Relaxed surfaces of Ag2CdGeS4 (Pmn21)

Miller indices refer to the conventional cell with roughly a = 7.8 Å, b = 7.0 Å, c = 6.7 Å. A slab's termination, or an adsorbate's site, needn't be the most stable one. Unless it was free, the lattice is the bulk crystal's, which may come from another functional.

A (010) slab (8 Ag, 4 Cd, 4 Ge and 16 S atoms), relaxed in r2SCAN:
32
Lattice="6.6551 0 0 0 7.7886 0 0 0 26.1972" pbc="T T F"
S 0.758 1.796 7.068
S 0.758 5.993 7.068
Ag 3.064 1.993 7.789
Ag 3.064 5.796 7.789
Ge 0.142 0 8.239
S 4.551 0 8.241
Cd 0.279 3.894 8.457
S 4.338 3.894 8.778
S 0.935 0 10.334
Cd 3.504 0 10.561
S 1.261 3.894 10.808
Ge 3.485 3.894 10.84
Ag 0.042 1.87 11.817
Ag 0.042 5.919 11.817
S 4.183 2.078 11.939
S 4.183 5.711 11.939
S 0.855 1.816 14.259
S 0.855 5.972 14.259
Ag 3.37 2.025 14.38
Ag 3.37 5.764 14.38
Ge 0.157 0 15.358
S 4.588 0 15.389
Cd 0.176 3.894 15.637
S 4.263 3.894 15.864
S 1.011 0 17.419
Cd 3.606 0 17.74
S 1.224 3.894 17.956
Ge 3.469 3.894 17.958
Ag 6.392 1.901 18.408
Ag 6.392 5.887 18.408
S 4.085 2.098 19.129
S 4.085 5.69 19.129
